Relaxed structures: Fm-3m HfN(100) on I41/amd YVO4(110)

6 cells of HfN(100) on 2 of YVO4(110), with [011] along [001]; the film is strained by +4.9% and −1.6% in the plane and −0.4% along its normal. The learned potential PET-MAD placed the film on the substrate, for up to three pairs of terminations. DFT then relaxed up to 6 Å on each side of the interface, with the rest of the substrate held and the rest of the film rigid, and the same atoms of each slab alone.

The strained slab of Fm-3m HfN(100) alone (36 Hf and 36 N atoms), relaxed in r2SCAN+rVV10:
72
Lattice="3.3322 5.3275 0 -8.5175 5.3275 0 0 0 25.6" pbc="T T F"
N -2.827 1.776 7.141
N -5.667 3.552 7.141
N -1.161 4.439 7.141
N -8.506 5.327 7.141
N -4.001 6.215 7.141
N -6.84 7.991 7.141
Hf -0.575 2.22 7.309
Hf -3.414 3.995 7.309
Hf 1.091 4.883 7.309
Hf -6.253 5.771 7.309
Hf -1.748 6.659 7.309
Hf -4.587 8.435 7.309
N -0.575 2.22 9.408
N -3.414 3.996 9.408
N 1.091 4.883 9.408
N -6.253 5.771 9.408
N -1.748 6.659 9.408
N -4.587 8.435 9.408
Hf -2.828 1.776 9.463
Hf -5.667 3.552 9.463
Hf -1.161 4.44 9.463
Hf -8.506 5.327 9.463
Hf -4.001 6.215 9.463
Hf -6.84 7.991 9.463
N -2.827 1.776 11.716
Hf -0.575 2.22 11.651
N -5.666 3.552 11.716
Hf -3.414 3.996 11.651
N -1.161 4.44 11.716
Hf 1.091 4.884 11.651
N -8.506 5.328 11.716
Hf -6.253 5.772 11.651
N -4 6.216 11.716
Hf -1.748 6.66 11.651
N -6.84 7.991 11.716
Hf -4.587 8.435 11.651
Hf -2.827 1.776 13.917
N -0.575 2.22 13.917
Hf -5.666 3.552 13.917
N -3.414 3.996 13.917
Hf -1.161 4.44 13.917
N 1.092 4.884 13.917
Hf -8.506 5.328 13.917
N -6.253 5.772 13.917
Hf -4 6.216 13.917
N -1.748 6.66 13.917
Hf -6.839 7.991 13.917
N -4.587 8.435 13.917
N -2.825 1.775 16.183
Hf -0.574 2.22 16.155
N -5.665 3.551 16.183
Hf -3.413 3.996 16.155
N -1.159 4.439 16.183
Hf 1.092 4.884 16.155
N -8.504 5.327 16.183
Hf -6.252 5.772 16.155
N -3.999 6.215 16.183
Hf -1.747 6.66 16.155
N -6.838 7.991 16.183
Hf -4.586 8.436 16.155
Hf -2.825 1.777 18.304
Hf -5.664 3.553 18.304
Hf -1.159 4.441 18.304
Hf -8.503 5.328 18.304
Hf -3.998 6.216 18.304
Hf -6.837 7.992 18.304
N -0.571 2.219 18.481
N -3.41 3.995 18.481
N 1.095 4.883 18.481
N -6.25 5.771 18.481
N -1.744 6.659 18.481
N -4.584 8.434 18.481
